Relaxed point defects in AgAu3Sc4O8 (R-3m)

Each is one defect in a periodic cell, named by the atoms that it adds and removes. Nearby atoms may have rearranged, and its site needn't be the most stable one. Unless it was free, the lattice is the bulk crystal's, which may come from another functional.

One O vacancy (Ag4Au12O31Sc16, charge +2), loosely relaxed in r2SCAN:
63
Lattice="-6.4484 -3.723 6.128 0 7.446 6.128 -6.4484 3.723 -6.128" pbc="T T T"
Ag -6.433 3.755 -6.003
O -8.008 2.824 -2.108
O -4.884 2.821 -2.103
O -6.449 5.524 -2.102
Au -9.742 0.023 0.001
Au -3.155 0.022 0
Au -11.309 2.727 -0.001
Au -1.585 2.724 -0.001
Au -8.038 2.811 -0.043
Au -4.858 2.811 -0.04
Au -6.448 5.55 -0.041
Au -8.001 8.42 0.001
Au -4.898 8.423 0
O -9.717 0.032 2.044
O -3.178 0.033 2.043
O -11.281 2.736 2.046
O -1.613 2.736 2.045
O -8.049 2.8 1.997
O -4.847 2.801 1.998
O -6.447 5.57 1.996
O -8.007 8.399 2.048
O -4.887 8.399 2.047
O -6.446 -0.02 2.093
O -9.692 5.598 2.094
O -3.203 5.597 2.094
Sc -8.022 0.928 3.021
Sc -4.871 0.928 3.022
Sc -9.657 3.758 3.019
Sc -3.238 3.757 3.02
Sc -8.082 6.487 3.019
Sc -4.813 6.485 3.019
Sc -6.448 3.724 3.057
Sc -11.124 1.023 3.254
Sc -1.774 1.026 3.254
Sc -6.447 9.121 3.259
O -8.088 -0.937 4.081
O -4.808 -0.937 4.083
O -9.585 1.914 4.066
O -6.449 1.87 4.071
O -3.312 1.915 4.068
O -11.307 4.634 4.083
O -1.59 4.633 4.084
O -8.057 4.652 4.069
O -4.841 4.652 4.069
O -6.448 7.342 4.068
O -9.666 7.478 4.087
O -3.233 7.477 4.086
Ag -9.586 1.922 6.149
Au -6.448 1.852 6.112
Au -8.076 4.661 6.111
Au -4.82 4.661 6.11
Ag -6.446 7.353 6.148
Ag -3.309 1.924 6.15
O -6.448 1.837 8.146
O -8.082 4.665 8.148
O -4.812 4.665 8.148
Sc -6.448 0.001 9.142
Sc -9.672 5.585 9.139
Sc -3.222 5.586 9.14
Sc -8.04 2.805 9.217
Sc -4.856 2.806 9.214
Sc -6.447 5.563 9.21
O -6.448 3.725 10.164

One O vacancy (Ag4Au12O31Sc16, charge +1, atomic moments summing to 0.5 μB), relaxed in r2SCAN:
63
Lattice="-6.4484 -3.723 6.128 0 7.446 6.128 -6.4484 3.723 -6.128" pbc="T T T"
Ag -6.446 3.728 -5.817
O -8.014 2.823 -2.117
O -4.881 2.821 -2.115
O -6.448 5.532 -2.113
Au -8.034 2.81 -0.05
Au -9.699 0.017 -0.007
Au -3.197 0.017 -0.007
Au -11.284 2.766 -0.004
Au -4.861 2.81 -0.049
Au -1.611 2.765 -0.004
Au -6.447 5.554 -0.049
Au -8.031 8.388 -0.004
Au -4.864 8.389 -0.004
O -9.672 0.013 2.032
O -3.221 0.013 2.032
O -11.275 2.787 2.036
O -8.048 2.8 1.998
O -4.847 2.801 1.999
O -1.62 2.788 2.035
O -6.447 5.572 1.998
O -8.048 8.371 2.037
O -4.845 8.371 2.036
O -6.447 -0.023 2.101
O -9.694 5.6 2.101
O -3.2 5.6 2.101
Sc -8.029 0.928 3.033
Sc -4.865 0.928 3.033
Sc -6.448 3.725 3.047
Sc -9.66 3.754 3.032
Sc -3.235 3.754 3.032
Sc -8.079 6.492 3.033
Sc -4.817 6.492 3.033
Sc -6.447 -1.884 3.127
Sc -11.176 0.995 3.137
Sc -1.72 0.996 3.138
Sc -11.306 6.529 3.128
Sc -1.589 6.529 3.128
Sc -6.447 9.184 3.139
O -9.636 1.884 4.034
O -3.26 1.884 4.035
O -6.448 7.406 4.036
O -8.094 -0.932 4.086
O -4.802 -0.932 4.086
O -6.448 1.878 4.081
O -11.304 4.629 4.087
O -8.048 4.648 4.08
O -4.85 4.648 4.08
O -1.593 4.629 4.087
O -9.659 7.48 4.087
O -3.238 7.479 4.087
Ag -9.625 1.895 6.135
Au -6.448 1.862 6.127
Ag -3.27 1.897 6.136
Au -8.058 4.652 6.128
Au -4.84 4.652 6.128
Ag -6.447 7.387 6.137
O -6.447 1.862 8.169
O -8.059 4.654 8.171
O -4.834 4.654 8.171
Sc -6.448 0.006 9.143
Sc -9.668 5.584 9.14
Sc -3.227 5.585 9.14
O -6.448 3.725 10.241

One Ag vacancy (Ag3Au12O32Sc16, charge -1), loosely relaxed in r2SCAN:
63
Lattice="-6.4484 -3.723 6.128 0 7.446 6.128 -6.4484 3.723 -6.128" pbc="T T T"
O -6.447 3.723 -4.042
Sc -6.447 1.903 -3.13
Sc -3.225 1.861 -3.064
Sc -8.024 4.634 -3.13
O -8.077 2.784 -2.051
O -4.82 2.785 -2.05
O -6.449 5.603 -2.049
Ag -6.45 0 -0.002
Au -8.058 2.791 -0.011
Au -4.834 2.791 -0.011
Au -6.448 5.583 -0.011
O -9.66 -0.02 2.027
O -3.233 -0.02 2.027
O -11.294 2.809 2.028
O -8.046 2.799 2.032
O -4.849 2.799 2.032
O -1.6 2.808 2.028
O -6.448 5.569 2.03
O -8.079 8.376 2.03
O -4.814 8.374 2.03
O -6.448 -0.01 2.106
O -9.68 5.589 2.108
O -3.216 5.589 2.108
Sc -11.317 0.91 2.994
Sc -3.224 -1.862 3.063
Sc -8.063 0.927 3.062
Sc -4.832 0.926 3.061
Sc -9.678 3.723 3.062
Sc -6.448 3.723 3.059
Sc -3.218 3.722 3.06
Sc 0 3.722 3.063
Sc -8.063 6.52 3.063
Sc -4.834 6.519 3.061
Sc -1.578 6.534 3.127
O -9.682 1.856 4.015
O -3.216 1.856 4.015
O -6.449 7.456 4.018
O -8.082 -0.929 4.093
O -4.817 -0.93 4.093
O -6.449 1.878 4.092
O -11.296 4.636 4.095
O -8.047 4.646 4.09
O -4.85 4.646 4.09
O -1.602 4.637 4.095
O -9.664 7.464 4.098
O -3.237 7.464 4.096
Au -8.072 -0.912 6.124
Au -4.822 -0.91 6.124
Ag -9.673 1.862 6.126
Au -6.448 1.863 6.134
Ag -3.223 1.862 6.125
Au -11.272 4.634 6.126
Au -1.626 4.633 6.127
Au -8.066 4.654 6.134
Au -4.838 4.656 6.134
Au -9.656 7.445 6.126
Au -3.242 7.445 6.126
O -6.448 1.842 8.172
O -8.077 4.662 8.174
O -4.819 4.661 8.174
Sc -6.45 5.543 9.25
Sc -4.87 2.812 9.253
O -6.45 3.722 10.162

One Sc vacancy (Ag4Au12O32Sc15, charge -3), relaxed in r2SCAN:
63
Lattice="-6.4484 -3.723 6.128 0 7.446 6.128 -6.4484 3.723 -6.128" pbc="T T T"
O -6.447 3.723 -4.051
O -8.051 2.797 -2.075
O -4.844 2.796 -2.074
O -6.447 5.575 -2.071
Au -9.681 0.005 -0.004
Ag -6.448 0.002 -0.004
Au -3.217 0.004 -0.005
Au -8.101 2.768 -0.039
Au -4.793 2.77 -0.039
Au -6.449 5.638 -0.037
O -8.24 2.686 1.943
O -4.652 2.689 1.943
O -6.449 5.79 1.946
O -9.674 -0.029 2.032
O -3.217 -0.029 2.031
O -11.31 2.802 2.034
O -1.582 2.802 2.034
O -8.081 8.392 2.034
O -4.812 8.391 2.034
O -6.446 -0.017 2.079
O -9.687 5.594 2.078
O -3.207 5.594 2.079
Sc -11.267 0.939 3.032
Sc -1.626 0.94 3.03
Sc -6.446 9.287 3.029
Sc -6.446 -1.841 3.089
Sc -8.01 1.017 3.062
Sc -4.882 1.018 3.057
Sc -9.573 3.723 3.055
Sc -3.319 3.721 3.059
Sc -8.011 6.431 3.063
Sc -4.885 6.428 3.059
Sc -11.267 6.506 3.089
Sc -1.627 6.505 3.089
O -9.688 1.853 4.04
O -3.206 1.852 4.04
O -6.448 7.464 4.041
O -8.083 -0.945 4.084
O -4.812 -0.945 4.085
O -11.311 4.644 4.085
O -1.584 4.643 4.085
O -9.676 7.475 4.088
O -3.219 7.476 4.086
O -6.445 1.656 4.174
O -8.244 4.757 4.174
O -4.651 4.758 4.174
Ag -6.449 -3.72 6.123
Au -8.057 -0.932 6.124
Au -4.839 -0.932 6.124
Ag -9.672 1.865 6.123
Ag -3.223 1.863 6.123
Au -11.289 4.662 6.123
Au -1.608 4.662 6.123
Au -6.447 1.813 6.156
Au -8.103 4.68 6.156
Au -4.791 4.682 6.156
O -6.446 1.871 8.191
O -8.049 4.649 8.193
O -4.843 4.649 8.193
Sc -6.446 0 9.189
Sc -9.672 5.584 9.185
Sc -3.223 5.585 9.186
O -6.447 3.723 10.169

One Au vacancy (Ag4Au11O32Sc16, charge -1), loosely relaxed in r2SCAN:
63
Lattice="-6.4484 -3.723 6.128 0 7.446 6.128 -6.4484 3.723 -6.128" pbc="T T T"
O -6.447 3.719 -4.039
Sc -6.446 1.862 -3.062
Sc -8.053 4.646 -3.064
O -8.065 2.79 -2.031
O -4.843 2.773 -2.032
O -6.441 5.593 -2.042
Ag -6.364 0.001 0.001
Ag -0.083 0 0.001
Au -11.279 2.795 0
Au -8.062 2.792 0.001
Au -4.842 2.789 0.001
Ag -9.672 5.57 -0.003
Au -6.448 5.586 0
Au -8.05 8.381 0.001
O -3.221 -0.02 2.04
O -11.29 2.8 2.033
O -8.05 2.801 2.033
O -4.844 2.8 2.041
O -1.598 2.798 2.041
O -6.452 5.576 2.042
O -8.049 8.395 2.035
O -4.828 8.378 2.034
O -9.669 -0.013 2.084
O -6.443 -0.004 2.089
O -9.672 5.561 2.09
O -3.222 5.585 2.102
Sc -9.67 -1.807 3.009
Sc -11.232 0.902 3.012
Sc -8.108 0.902 3.014
Sc -6.446 -1.861 3.063
Sc -4.839 0.924 3.062
Sc -12.884 3.723 3.065
Sc -9.67 3.723 3.066
Sc -6.458 3.724 3.064
Sc -3.222 3.723 3.064
Sc -11.235 6.544 3.114
Sc -8.108 6.543 3.114
Sc -4.84 6.522 3.068
Sc -9.672 9.256 3.119
O -9.671 1.885 4.039
O -3.222 1.861 4.028
O -6.447 7.449 4.041
O -9.672 7.459 4.042
O -8.049 -0.949 4.096
O -4.831 -0.931 4.095
O -6.453 1.871 4.085
O -11.292 4.646 4.097
O -8.051 4.645 4.098
O -4.845 4.647 4.088
O -1.6 4.646 4.089
O -3.223 7.466 4.087
Au -8.05 -0.938 6.13
Ag -9.672 1.875 6.132
Au -6.45 1.859 6.127
Au -8.06 4.65 6.13
Au -11.276 4.651 6.13
Au -4.841 4.656 6.127
Au -3.226 7.445 6.128
O -6.441 1.851 8.17
O -8.062 4.654 8.162
O -4.843 4.672 8.161
Sc -8.052 2.799 9.194
O -6.45 3.727 10.168

One interstitial O atom (Ag4Au12O33Sc16, charge -1, atomic moments summing to 0.9 μB), loosely relaxed in r2SCAN:
65
Lattice="-6.4484 -3.723 6.128 0 7.446 6.128 -6.4484 3.723 -6.128" pbc="T T T"
O -6.444 3.714 -4
Sc -6.445 1.858 -3.027
O -6.446 5.618 -2.052
O -8.086 2.779 -2.025
O -4.806 2.779 -2.024
Au -8.322 2.847 0.008
Au -4.569 2.846 0.01
Ag -9.723 5.516 0.032
Ag -3.169 5.517 0.033
Au -6.447 5.614 -0.032
Au -8.033 8.389 0.027
Au -4.859 8.39 0.026
Ag -6.445 11.111 0.032
O -6.445 2.053 1.27
O -9.682 -0.019 2.004
O -3.205 -0.02 2.003
O -8.406 2.949 2.036
O -4.484 2.946 2.038
O -6.445 5.596 1.99
O -6.446 -0.274 2.101
O -11.289 2.798 2.063
O -1.6 2.798 2.063
O -9.681 5.569 2.144
O -3.21 5.568 2.145
O -8.073 8.381 2.06
O -4.817 8.381 2.059
Sc -6.446 3.627 2.715
Sc -7.984 0.992 2.772
Sc -4.905 0.991 2.774
Sc -9.645 -1.847 3.071
Sc -3.246 -1.847 3.071
Sc -11.26 0.94 3.086
Sc -1.629 0.94 3.086
Sc -8.06 6.485 3.078
Sc -4.832 6.485 3.078
Sc -6.445 -1.875 3.278
Sc -9.701 3.742 3.326
Sc -3.188 3.741 3.326
O -6.444 1.887 3.958
O -6.446 7.436 4.026
O -8.089 -0.88 4.101
O -4.803 -0.88 4.101
O -9.644 1.804 4.055
O -3.249 1.802 4.055
O -7.978 4.635 4.093
O -4.913 4.634 4.092
O -11.382 4.69 4.12
O -1.508 4.689 4.121
O -9.683 7.456 4.08
O -3.209 7.455 4.08
Au -6.446 1.87 6.007
Au -8.039 -0.899 6.14
Au -4.849 -0.899 6.14
Au -8.024 4.624 6.135
Au -4.87 4.626 6.134
Ag -6.447 7.212 6.117
Au -9.688 7.43 6.106
Au -3.203 7.431 6.105
O -6.445 1.859 8.071
O -8.054 4.657 8.186
O -4.836 4.658 8.185
Sc -6.445 0.006 9.099
Sc -8.05 2.793 9.132
Sc -4.841 2.794 9.132
O -6.446 3.647 10.191

One interstitial Ag atom (Ag5Au12O32Sc16, charge +1), loosely relaxed in r2SCAN:
65
Lattice="-6.4484 -3.723 6.128 0 7.446 6.128 -6.4484 3.723 -6.128" pbc="T T T"
O -6.445 3.742 -4.018
Sc -6.445 1.905 -3.017
O -8.103 2.866 -2.025
O -4.788 2.866 -2.026
O -6.447 5.624 -2.029
Au -9.624 0.026 0.014
Au -3.267 0.029 0.014
Au -8.284 3.054 0.001
Au -4.608 3.054 0.001
Ag -9.669 5.608 0.018
Au -6.447 5.625 0.009
Au -8.029 8.413 0.027
Au -4.86 8.411 0.026
Ag -6.444 1.243 0.273
O -9.644 0.018 2.041
O -3.246 0.017 2.04
O -11.3 2.836 2.036
O -1.59 2.835 2.036
O -8.075 2.856 2.039
O -4.815 2.856 2.04
O -6.445 0.011 2.112
O -9.675 5.617 2.118
O -6.445 5.594 2.057
O -3.214 5.616 2.118
O -8.055 8.429 2.063
O -4.834 8.427 2.063
Sc -11.281 0.973 3.04
Sc -1.611 0.972 3.04
Sc -9.67 -1.832 3.075
Sc -3.22 -1.832 3.076
Sc -8.063 0.947 3.109
Sc -4.828 0.946 3.108
Sc -3.206 3.75 3.08
Sc -9.684 3.75 3.08
Sc -6.445 3.752 3.072
Sc -11.283 6.53 3.12
Sc -1.608 6.53 3.12
Sc -8.064 6.555 3.05
Sc -4.827 6.554 3.051
O -9.675 1.884 4.044
O -3.217 1.883 4.044
O -6.445 7.492 4.047
O -8.056 -0.929 4.092
O -4.837 -0.929 4.092
O -6.446 1.912 4.098
O -8.075 4.645 4.116
O -4.816 4.644 4.118
O -11.301 4.665 4.12
O -1.591 4.665 4.12
O -9.645 7.486 4.115
O -3.247 7.486 4.114
Ag -6.444 6.24 5.869
Ag -6.446 -3.697 6.146
Au -8.03 -0.915 6.129
Au -4.861 -0.915 6.129
Ag -9.671 1.885 6.145
Au -6.445 1.875 6.144
Au -8.29 4.441 6.155
Au -4.6 4.443 6.156
O -6.445 1.879 8.184
O -8.104 4.634 8.181
O -4.786 4.634 8.182
Sc -6.445 0.029 9.205
Sc -6.446 5.595 9.169
O -6.446 3.761 10.181

One interstitial Sc atom (Ag4Au12O32Sc17, charge +3), relaxed in r2SCAN:
65
Lattice="-6.4484 -3.723 6.128 0 7.446 6.128 -6.4484 3.723 -6.128" pbc="T T T"
O -6.445 3.729 -4.069
Sc -6.445 1.879 -3.087
Sc -6.446 7.449 -2.998
O -8.116 2.827 -2.103
O -4.776 2.826 -2.103
O -6.447 5.567 -2.033
Au -8.46 3.002 -0.105
Au -4.435 2.999 -0.104
Au -9.582 0.043 0.004
Au -3.306 0.042 0.002
Au -6.446 5.54 0.013
Sc -6.449 1.751 0.905
O -9.579 0.041 2.043
O -3.31 0.04 2.042
O -7.925 2.711 1.985
O -4.97 2.71 1.983
O -11.313 2.825 2.016
O -1.578 2.824 2.016
O -8.049 8.394 2.015
O -4.841 8.394 2.014
O -6.447 0.145 2.056
O -6.445 5.519 2.066
O -9.665 5.604 2.087
O -3.224 5.604 2.087
Sc -11.291 0.948 2.988
Sc -1.6 0.948 2.988
Sc -9.689 3.744 2.997
Sc -3.2 3.744 2.999
Sc -8.058 6.547 3.037
Sc -4.833 6.548 3.037
Sc -11.274 6.509 3.111
Sc -1.615 6.509 3.11
Sc -8.126 0.897 3.346
Sc -4.765 0.897 3.341
Sc -6.445 3.799 3.289
O -9.715 1.916 4.037
O -3.178 1.916 4.036
O -6.445 7.49 4.044
O -8.043 -1 4.091
O -4.849 -0.998 4.091
O -11.252 4.632 4.086
O -8.108 4.647 4.095
O -4.782 4.647 4.096
O -1.64 4.632 4.086
O -9.646 7.489 4.095
O -3.245 7.489 4.093
O -6.445 1.883 4.158
Ag -6.444 6.671 6.036
Au -7.991 -0.942 6.124
Au -4.903 -0.942 6.123
Ag -9.724 1.989 6.132
Ag -3.166 1.989 6.131
Au -8.155 4.541 6.127
Au -4.727 4.537 6.128
Au -11.284 4.663 6.114
Au -1.606 4.662 6.115
Au -6.446 1.857 6.198
O -8.06 4.625 8.149
O -4.829 4.625 8.148
O -6.444 1.845 8.219
Sc -9.67 5.579 9.102
Sc -3.221 5.578 9.103
Sc -6.445 5.536 9.161
O -6.446 3.75 10.159
Ag -6.447 3.718 12.237

One interstitial Sc atom (Ag4Au12O32Sc17, charge +2, atomic moments summing to 0.8 μB), loosely relaxed in r2SCAN:
65
Lattice="-6.4484 -3.723 6.128 0 7.446 6.128 -6.4484 3.723 -6.128" pbc="T T T"
O -6.396 3.735 -4.093
Sc -8.024 4.632 -3.123
Sc -6.436 7.428 -2.953
O -7.994 2.76 -2.202
O -4.753 2.793 -2.111
O -6.452 5.538 -2.002
Au -8.798 3.223 -0.21
Au -4.517 2.891 -0.1
Au -9.54 0.098 0.035
Au -6.481 5.459 0.047
Ag -3.296 5.696 -0.005
Sc -6.734 1.944 0.911
O -3.265 0.001 2.019
O -6.509 0.23 2.002
O -5.02 2.733 1.957
O -11.368 2.793 2.02
O -1.559 2.805 2.021
O -8.049 8.352 1.989
O -4.789 8.366 1.981
O -9.549 0.064 2.077
O -6.446 5.458 2.1
O -9.675 5.644 2.085
O -3.203 5.594 2.064
O -7.86 2.7 2.296
Sc -9.659 3.722 2.862
Sc -11.275 0.94 3.013
Sc -3.204 3.722 2.955
Sc -8.046 6.526 3.035
Sc -4.822 6.52 3.01
Sc -9.627 9.294 3.028
Sc -6.422 9.302 2.979
Sc -11.255 6.503 3.137
Sc -1.608 6.498 3.102
Sc -4.776 0.901 3.19
Sc -8.099 0.919 3.443
Sc -6.451 3.774 3.436
O -9.739 1.932 4.047
O -3.203 1.908 3.977
O -6.417 7.462 3.999
O -8.028 -1.029 4.099
O -4.875 -0.969 4.056
O -11.22 4.612 4.064
O -1.651 4.621 4.075
O -8.14 4.679 4.112
O -4.73 4.658 4.109
O -9.625 7.49 4.123
O -3.232 7.476 4.072
O -6.347 1.824 4.244
Ag -6.399 6.806 6.045
Au -8.012 -0.966 6.131
Au -5.03 -0.972 6.112
Ag -3.214 2.106 6.103
Au -11.245 4.639 6.084
Au -8.132 4.592 6.129
Au -4.728 4.59 6.141
Au -1.603 4.641 6.098
Au -3.255 7.455 6.107
Au -6.393 1.831 6.258
O -8.04 4.621 8.144
O -4.804 4.631 8.16
O -6.429 1.833 8.264
Sc -6.432 5.54 9.139
Sc -9.647 5.579 9.095
O -6.442 3.762 10.151
Ag -6.425 3.726 12.224

One interstitial Au atom (Ag4Au13O32Sc16, charge +3), loosely relaxed in r2SCAN:
65
Lattice="-6.4484 -3.723 6.128 0 7.446 6.128 -6.4484 3.723 -6.128" pbc="T T T"
O -6.421 3.733 -4.059
Sc -9.671 1.853 -2.964
Sc -4.861 4.62 -3.022
O -7.969 2.795 -2.051
O -4.81 2.776 -2.024
O -6.457 5.609 -2.039
Au -7.414 2.806 -0.111
Au -4.703 2.783 -0.013
Au -1.748 2.781 -0.015
Ag -9.666 5.619 0.035
Au -6.425 5.63 -0.003
Au -4.861 8.376 0.023
Ag -6.466 11.089 -0.028
Au -9.674 2.732 0.896
O -11.512 2.74 1.933
O -7.835 2.753 1.935
O -4.796 2.809 2.011
O -1.649 2.811 2.009
O -6.422 5.57 2.029
O -8.109 8.401 2.048
O -4.802 8.363 2.036
O -3.221 -0.056 2.073
O -9.671 -0.029 2.054
O -6.471 0.012 2.066
O -3.222 5.575 2.108
O -9.671 5.507 2.161
Sc -4.831 0.935 3.029
Sc -1.613 0.935 3.028
Sc -8.036 6.543 3.012
Sc -6.438 9.291 2.97
Sc -8.033 0.898 3.101
Sc -3.223 3.728 3.116
Sc -6.374 3.752 3.098
Sc -0.069 3.753 3.096
Sc -4.819 6.518 3.088
Sc -1.626 6.517 3.089
Sc -3.224 9.284 3.05
Sc -9.668 3.896 3.476
O -3.223 1.839 4.05
O -9.67 1.921 3.978
O -6.452 7.462 4.008
O -8.088 -0.945 4.102
O -4.927 -0.929 4.073
O -6.439 1.884 4.089
O -1.615 4.65 4.118
O -11.386 4.691 4.128
O -7.953 4.694 4.13
O -4.83 4.651 4.119
O -9.672 7.43 4.109
O -3.223 7.464 4.125
Au -5.482 -0.93 6.014
Ag -9.666 1.899 6.127
Au -6.464 1.903 6.125
Au -4.802 4.655 6.148
Au -1.643 4.655 6.148
Au -9.675 7.372 6.141
Ag -6.436 7.372 6.099
Au -8.031 4.656 6.153
Au -3.225 7.41 6.159
O -6.47 1.847 8.156
O -8.092 4.64 8.166
O -4.784 4.677 8.175
Sc -4.857 2.82 9.142
Sc -6.456 5.567 9.096
O -6.443 3.74 10.136

One interstitial Au atom (Ag4Au13O32Sc16, charge +1), loosely relaxed in r2SCAN:
65
Lattice="-6.4484 -3.723 6.128 0 7.446 6.128 -6.4484 3.723 -6.128" pbc="T T T"
Ag -6.443 3.733 -6.08
O -6.447 3.732 -3.99
Sc -9.673 1.889 -3.033
Sc -3.221 1.889 -3.031
Sc -6.447 7.475 -3.035
Sc -6.448 1.905 -2.94
O -8.114 2.874 -1.996
O -4.782 2.875 -1.996
O -6.449 5.624 -2.018
Au -9.626 0.022 0.028
Au -3.266 0.019 0.028
Au -8.265 3.062 0.028
Au -4.624 3.061 0.028
Ag -9.68 5.59 0.036
Au -6.445 5.625 0.019
Ag -3.207 5.594 0.036
Au -8.028 8.422 0.053
Au -4.862 8.42 0.054
Au -6.447 1.26 0.446
O -9.65 0.016 2.057
O -3.246 0.015 2.057
O -11.296 2.84 2.062
O -1.596 2.839 2.06
O -8.104 2.895 2.074
O -4.791 2.895 2.075
O -9.686 5.608 2.135
O -6.446 5.578 2.06
O -3.206 5.608 2.134
O -8.056 8.444 2.087
O -4.837 8.443 2.088
O -6.449 -0.037 2.159
Sc -1.61 0.971 3.047
Sc -8.065 6.556 3.04
Sc -4.829 6.556 3.038
Sc -6.448 -1.871 3.113
Sc -11.286 0.972 3.05
Sc -8.079 0.956 3.111
Sc -4.818 0.952 3.121
Sc -9.692 3.756 3.132
Sc -6.447 3.757 3.11
Sc -3.202 3.756 3.128
Sc -11.281 6.528 3.135
Sc -1.612 6.528 3.136
O -6.447 7.461 4.013
O -8.065 -0.917 4.12
O -4.831 -0.919 4.122
O -9.677 1.877 4.067
O -6.449 1.903 4.104
O -3.219 1.875 4.066
O -11.314 4.67 4.148
O -8.073 4.656 4.146
O -4.819 4.652 4.146
O -1.581 4.671 4.147
O -9.644 7.482 4.128
O -3.252 7.482 4.127
Ag -6.43 6.274 5.862
Au -8.045 -0.906 6.155
Au -4.841 -0.905 6.157
Au -6.445 1.872 6.156
Au -4.613 4.445 6.184
Au -8.275 4.457 6.184
O -6.447 1.879 8.197
O -8.095 4.638 8.212
O -4.797 4.636 8.211
O -6.448 3.743 10.212

One interstitial Au atom (Ag4Au13O32Sc16, charge +2, atomic moments summing to 1 μB), loosely relaxed in r2SCAN:
65
Lattice="-6.4484 -3.723 6.128 0 7.446 6.128 -6.4484 3.723 -6.128" pbc="T T T"
O -6.422 3.736 -4.058
Sc -9.671 1.857 -2.986
Sc -4.861 4.635 -3.034
O -7.994 2.797 -2.076
O -4.812 2.783 -2.02
O -6.465 5.603 -2.024
Au -7.363 2.855 -0.127
Au -4.682 2.79 0.003
Au -1.764 2.789 0.002
Ag -9.668 5.579 0.027
Au -6.431 5.637 0.008
Au -4.843 8.373 0.018
Au -9.679 2.621 0.809
O -11.491 2.771 2
O -7.856 2.773 1.995
O -4.795 2.813 2.032
O -1.65 2.814 2.031
O -6.428 5.574 2.038
O -8.099 8.391 2.049
O -4.801 8.37 2.039
O -9.671 -0.044 2.055
O -6.471 0.014 2.069
O -3.222 -0.042 2.058
O -9.671 5.537 2.135
O -3.223 5.574 2.107
Sc -4.829 0.934 3.03
Sc -1.616 0.934 3.03
Sc -8.043 6.537 3.03
Sc -6.438 9.297 2.987
Sc -8.034 0.913 3.091
Sc -6.391 3.745 3.107
Sc -3.223 3.729 3.126
Sc -0.057 3.747 3.109
Sc -4.822 6.518 3.076
Sc -1.623 6.518 3.076
Sc -3.223 9.289 3.079
Sc -9.671 3.835 3.33
O -9.671 1.893 3.994
O -6.449 7.46 4.012
O -8.082 -0.939 4.106
O -4.901 -0.926 4.051
O -3.223 1.834 4.053
O -6.431 1.879 4.102
O -11.342 4.677 4.117
O -8.002 4.678 4.116
O -4.833 4.663 4.12
O -1.616 4.663 4.121
O -9.672 7.432 4.111
O -3.223 7.455 4.119
Au -5.514 -0.871 6.005
Ag -9.671 1.89 6.128
Au -6.461 1.912 6.135
Au -8.05 4.65 6.146
Au -4.815 4.656 6.148
Au -1.63 4.657 6.149
Au -9.672 7.332 6.141
Ag -6.43 7.393 6.103
Au -3.223 7.415 6.15
Ag -0.018 7.392 6.103
O -6.465 1.851 8.166
O -8.092 4.648 8.168
O -4.793 4.668 8.176
Sc -6.456 5.574 9.115
Sc -4.852 2.815 9.158
O -6.447 3.738 10.141

O in place of one Ag atom (Ag3Au12O33Sc16, charge -1), loosely relaxed in r2SCAN:
64
Lattice="-6.4484 -3.723 6.128 0 7.446 6.128 -6.4484 3.723 -6.128" pbc="T T T"
O -6.438 3.729 -4.032
Sc -9.669 1.862 -2.998
Sc -3.227 1.858 -3.041
O -4.823 2.792 -2.051
O -6.443 5.606 -2.054
O -8.066 2.792 -2.038
Ag -6.443 0.046 -0.023
Au -3.335 0.014 0.023
Au -8.059 2.794 0.005
Au -4.838 2.802 -0.01
Ag -9.625 5.57 -0.021
Au -6.443 5.584 -0.016
Au -8.095 8.286 0.022
O -9.647 -0.015 2.036
O -3.241 -0.034 2.049
O -11.273 2.815 2.032
O -4.853 2.811 2.035
O -1.592 2.807 2.011
O -6.45 5.557 2.028
O -4.811 8.395 2.008
O -6.448 0.047 2.087
O -8.043 2.802 2.053
O -9.625 5.555 2.091
O -8.098 8.375 2.052
O -3.174 5.613 2.151
Sc -6.441 -1.796 2.999
Sc -11.316 0.912 2.996
Sc -1.575 0.914 2.978
Sc -3.209 3.734 3.044
Sc -11.218 6.482 2.992
Sc -4.826 6.525 3.023
Sc -6.447 9.35 2.979
Sc -8.069 0.944 3.094
Sc -4.814 0.955 3.078
Sc -9.663 3.707 3.101
Sc -6.44 3.727 3.083
Sc -8.031 6.523 3.086
Sc -1.577 6.538 3.3
O -9.681 1.854 4.046
O -3.204 1.863 4.004
O -6.437 7.464 4.002
O -8.053 -0.929 4.078
O -4.835 -0.902 4.09
O -6.443 1.884 4.121
O -8.037 4.646 4.127
O -1.605 4.553 4.111
O -11.286 4.662 4.075
O -4.843 4.655 4.09
O -9.65 7.435 4.096
O -3.339 7.489 4.115
O -0.772 7.128 5.079
Au -8.06 -0.908 6.11
Au -4.831 -0.902 6.125
Au -11.266 4.662 6.107
Au -4.832 4.659 6.132
Au -9.651 7.433 6.13
Ag -9.635 1.879 6.164
Au -6.45 1.878 6.167
Au -8.047 4.64 6.18
O -6.457 1.875 8.215
O -8.055 4.633 8.233
O -4.815 4.663 8.181
Sc -6.447 -0.001 9.183
O -6.222 3.832 10.193
